Relaxed surfaces of Be15Pd2Li (P3m1)

Miller indices refer to the conventional cell with roughly a = 4.2 Å, c = 10.4 Å. A slab's termination, or an adsorbate's site, needn't be the most stable one. Unless it was free, the lattice is the bulk crystal's, which may come from another functional.

A (0001) slab (15 Be, 1 Li and 2 Pd atoms), relaxed in r2SCAN with the first 6 atoms held:
18
Lattice="4.2205 0 0 -2.1102 3.655 0 0 0 23.3437" pbc="T T F"
Be 0 2.437 10.553
Be 2.11 1.218 11.046
Be 0 0 11.415
Be 2.11 0.003 12.714
Be 1.058 1.826 12.714
Be 3.163 1.826 12.714
Li 2.11 1.218 6.883
Be 0 0 7.627
Pd 0 2.437 8.173
Be 1.055 0.609 9.355
Be 3.166 0.609 9.355
Be 2.11 2.437 9.355
Be 0 0 14.01
Be 0 2.437 14.448
Pd 2.11 1.218 14.832
Be 0 1.19 16.119
Be -1.08 3.06 16.119
Be 1.08 3.06 16.119

A (0001) slab (15 Be, 1 Li and 2 Pd atoms), relaxed in r2SCAN with the first 6 atoms held:
18
Lattice="4.2205 0 0 -2.1102 3.655 0 0 0 23.2884" pbc="T T F"
Li 2.11 1.218 10.574
Be 0 0 11.033
Pd 0 2.437 11.483
Be 1.05 0.606 12.795
Be 3.171 0.606 12.795
Be 2.11 2.443 12.795
Be 0 0 7.408
Be 0 2.437 7.428
Pd 2.11 1.218 7.955
Be 0 1.223 9.254
Be -1.051 3.043 9.254
Be 1.051 3.043 9.254
Be 0 2.437 13.954
Be 2.11 1.218 14.472
Be 0 0 14.843
Be -1.02 1.848 16.071
Be 1.02 1.848 16.071
Be 0 3.614 16.071

A (10-10) slab (45 Be, 3 Li and 6 Pd atoms), relaxed in r2SCAN with the first 22 atoms held:
54
Lattice="4.2205 0 0 0 10.3868 0 0 0 25.2451" pbc="T T F"
Be 0 1.25 10.792
Be 2.11 2.628 10.795
Be 2.11 6.521 10.795
Be 2.11 10.337 10.795
Be 1.053 4.739 11.405
Be 3.168 4.739 11.405
Be 0 2.981 12.013
Pd 0 6.971 12.013
Be 2.11 8.284 12.007
Be 0 9.475 12.013
Be 1.058 1.25 12.624
Be 3.163 1.25 12.624
Pd 2.11 3.388 13.232
Be 0 4.739 13.229
Li 2.11 6.062 13.232
Be 2.11 9.969 13.232
Be 1.05 8.284 13.844
Be 3.171 8.284 13.844
Be 2.11 1.25 14.447
Be 0 2.628 14.45
Be 0 6.521 14.45
Be 0 10.337 14.45
Be 0 6.588 7.312
Be 1.028 4.848 7.798
Be 3.192 4.848 7.798
Pd 2.11 7.024 8.327
Be 0 8.424 8.271
Be 2.11 2.988 8.507
Be 2.11 9.521 8.679
Be 1.089 1.193 8.972
Be 3.132 1.193 8.972
Pd 0 3.364 9.522
Be 2.11 4.771 9.56
Li 0 6.083 9.621
Be 0 9.96 9.609
Be 1.06 8.276 10.187
Be 3.161 8.276 10.187
Be 1.049 4.794 15.121
Be 3.172 4.794 15.121
Be 2.11 2.989 15.606
Be 2.11 9.521 15.592
Be 0 8.226 15.701
Pd 2.11 6.973 15.76
Be 1.046 1.242 16.206
Be 3.175 1.242 16.206
Pd 0 3.38 16.809
Be 2.11 4.615 16.984
Be 0 10.016 16.956
Li 0 6.052 17.166
Be 1.125 8.409 17.42
Be 3.095 8.409 17.42
Be 2.11 0.022 17.73
Be 2.11 2.453 17.724
Be 0 1.442 18.026

A (01-11) slab (45 Be, 3 Li and 6 Pd atoms), relaxed in r2SCAN with the first 23 atoms held:
54
Lattice="4.2205 0 0 -2.1102 11.0111 0 0 0 24.59" pbc="T T F"
Be 2.11 1.167 10.444
Be 0 4.43 10.588
Be -1.05 10.039 10.554
Be 1.05 10.039 10.554
Li 2.11 7.741 10.714
Be 0 6.492 11.151
Pd 2.11 5.218 11.602
Be 1.058 2.999 11.738
Be 3.163 2.999 11.738
Be 0 8.578 11.711
Be 0 0.758 11.88
Be 0 10.643 12.27
Pd 2.11 9.407 12.711
Be 2.11 1.628 12.865
Be -1.057 7.1 12.879
Be 1.057 7.1 12.879
Be 0 4.906 13.003
Be 2.11 3.605 13.458
Be 0 2.38 13.892
Be 1.05 0.242 14.002
Be 3.171 0.242 14.002
Be 2.11 5.643 14.036
Li 0 8.954 14.162
Li 0 6.5 7.04
Be 2.11 3.194 7.317
Be 2.11 5.129 7.809
Pd 0 3.938 8.2
Be 1.077 1.679 8.269
Be 3.143 1.679 8.269
Be 2.11 7.416 8.378
Be 2.11 9.474 8.72
Be 0 10.666 8.725
Pd 0 8.215 9.203
Be 0 0.401 9.449
Be -1.035 5.894 9.395
Be 1.035 5.894 9.395
Be 2.11 3.639 9.642
Be 0 2.396 9.992
Be 2.11 7.674 14.637
Pd 0 6.467 15.095
Be 2.11 2.016 15.238
Be 1.049 4.2 15.158
Be 3.171 4.2 15.158
Be 2.11 9.806 15.242
Be 0 0.848 15.734
Be 2.11 5.905 16.194
Pd 0 10.604 16.174
Be -1.009 8.328 16.27
Be 1.009 8.328 16.27
Be 0 2.917 16.427
Be 0 4.955 16.848
Be 2.11 3.532 17.025
Be 1.123 1.479 17.332
Be 3.097 1.479 17.332

A (10-12) slab (60 Be, 4 Li and 8 Pd atoms), relaxed in r2SCAN with the first 29 atoms held:
72
Lattice="4.2205 0 0 0 12.7012 0 0 0 26.7908" pbc="T T F"
Be 1.053 1.421 11.141
Be 3.168 1.421 11.141
Be 2.11 7.047 11.375
Be 2.11 9.518 11.62
Be 2.11 3.229 11.667
Pd 2.11 11.966 11.856
Be 1.06 5.019 12.186
Be 3.16 5.019 12.186
Be 0 10.643 12.416
Be 0 0.371 12.632
Be 0 6.75 12.655
Pd 0 2.896 12.922
Be 1.053 8.464 13.118
Be 3.168 8.464 13.118
Li 2.11 1.452 13.396
Be 2.11 10.231 13.615
Be 2.11 3.973 13.673
Be 2.11 6.35 13.863
Be 1.057 12.018 14.13
Be 3.163 12.018 14.13
Be 0 4.944 14.364
Be 0 7.414 14.609
Be 0 1.125 14.656
Pd 0 9.862 14.845
Be 1.05 2.916 15.175
Be 3.171 2.916 15.175
Be 2.11 8.54 15.405
Be 2.11 4.646 15.644
Be 2.11 10.969 15.621
Be 1.109 12.525 7.375
Be 3.112 12.525 7.375
Be 2.11 1.628 7.729
Be 1.025 3.557 8.242
Be 3.195 3.557 8.242
Be 2.11 10.706 8.263
Be 0 11.39 8.623
Be 0 5.334 8.684
Pd 0 1.359 8.837
Be 0 9.158 8.821
Be 1.033 7.192 9.225
Be 3.187 7.192 9.225
Be 2.11 0.02 9.499
Be 2.11 2.463 9.622
Be 2.11 8.902 9.562
Pd 2.11 5.063 9.849
Be 1.051 10.555 10.2
Be 3.169 10.555 10.2
Li 0 3.558 10.431
Be 0 12.344 10.612
Be 0 6.09 10.694
Be 0 8.459 10.974
Pd 2.11 0.816 15.946
Be 1.063 6.35 16.081
Be 3.158 6.35 16.081
Li 0 12.065 16.392
Be 0 8.122 16.556
Be 0 1.862 16.657
Be 0 4.422 16.676
Be 1.064 9.891 17.234
Be 3.156 9.891 17.234
Be 2.11 2.873 17.276
Be 2.11 11.781 17.638
Be 2.11 5.273 17.684
Pd 2.11 7.715 17.797
Be 0 6.445 18.02
Be 1.057 0.995 18.269
Be 3.163 0.995 18.269
Be 0 3.062 18.341
Be 0 8.591 18.604
Pd 0 11.524 18.846
Li 2.11 9.771 19.611
Be 2.11 12.348 19.583

A (11-23) slab (90 Be, 6 Li and 12 Pd atoms), relaxed in r2SCAN with the first 39 atoms held:
108
Lattice="7.3101 0 0 3.655 12.164 0 0 0 25.0774" pbc="T T F"
Be 1.221 1.85 10.744
Be 3.658 9.937 10.73
Be 2.443 5.975 10.787
Li 4.873 2.98 11.432
Be 6.092 6.993 11.407
Be 7.31 11.113 11.447
Be 3.045 1.302 11.643
Be 6.7 1.3 11.647
Be 5.481 9.389 11.629
Be 9.136 9.386 11.633
Be 9.747 11.415 11.631
Be 7.31 3.372 11.671
Be 4.261 5.429 11.683
Be 7.916 5.423 11.692
Be 8.528 7.414 11.664
Pd 4.873 11.762 11.842
Pd 2.437 3.756 11.905
Be 3.655 7.729 11.855
Be 4.876 0.752 12.546
Be 7.313 8.838 12.532
Be 6.098 4.877 12.589
Li 1.218 1.882 13.234
Be 2.437 5.894 13.209
Be 3.655 10.015 13.249
Be 3.045 0.202 13.449
Be 6.7 0.204 13.445
Be 5.481 8.288 13.435
Be 9.136 8.29 13.43
Be 6.092 10.316 13.433
Be 3.655 2.273 13.473
Be 4.261 4.325 13.494
Be 7.916 4.331 13.485
Be 4.873 6.316 13.466
Pd 8.528 10.664 13.644
Pd 6.092 2.658 13.707
Be 7.31 6.63 13.657
Be 3.658 7.74 14.334
Be 4.876 11.818 14.348
Be 2.443 3.779 14.39
Be 1.269 4.159 7.269
Li 4.829 5.234 7.43
Be 2.451 8.11 7.387
Be 3.026 3.392 7.993
Be 6.759 3.514 8.027
Be 7.828 7.655 7.992
Be 8.431 9.601 7.986
Be 3.666 1.144 8.088
Be 6.163 1.443 8.051
Be 7.323 5.568 8.088
Be 4.318 7.717 8.065
Be 9.261 11.567 8.098
Be 5.252 11.705 8.05
Be 6.156 9.203 8.201
Pd 1.245 1.859 8.313
Pd 2.396 6 8.286
Be 3.571 9.817 8.458
Be 7.259 11.085 8.818
Be 4.883 2.925 8.895
Be 6.103 7.109 9.006
Be 10.939 12.156 9.646
Li 1.239 4.096 9.669
Be 2.497 8.108 9.718
Be 2.438 0.361 9.833
Be 6.694 2.417 9.837
Be 3.673 4.488 9.788
Be 4.266 6.503 9.83
Be 9.106 10.448 9.834
Be 5.442 10.498 9.818
Be 3.088 2.404 9.868
Be 7.928 6.551 9.853
Be 4.851 8.51 9.887
Pd 4.903 0.68 10.084
Pd 6.082 4.86 10.069
Be 7.29 8.839 10.152
Li 4.881 0.798 14.986
Be 6.062 4.833 14.999
Be 7.303 8.826 14.953
Be 8.532 5.226 15.231
Be 5.448 7.187 15.232
Be 9.128 7.178 15.18
Be 9.742 9.19 15.215
Be 7.329 1.159 15.328
Be 7.933 3.236 15.285
Be 4.269 3.26 15.31
Be 3.595 5.579 15.343
Be 10.398 11.245 15.307
Be 6.695 11.264 15.278
Pd 4.888 9.557 15.498
Pd 2.448 1.577 15.606
Be 7.283 6.638 16.118
Be 8.584 10.698 16.242
Be 6.119 2.681 16.295
Be 3.618 7.593 16.642
Be 2.483 3.906 16.674
Be 7.261 4.544 16.907
Be 6.793 10.019 16.939
Be 3.763 0.085 16.987
Be 5.506 6.059 17.016
Be 9.099 6.088 17.027
Be 5.998 8.131 17.005
Pd 6.053 0.435 17.139
Be 4.17 2.135 17.114
Be 0.712 2.195 17.069
Be 4.944 4.145 17.135
Pd 8.523 8.458 17.077
Be 3.102 9.978 17.056
Li 4.902 11.815 17.052
Be 3.619 5.599 17.716
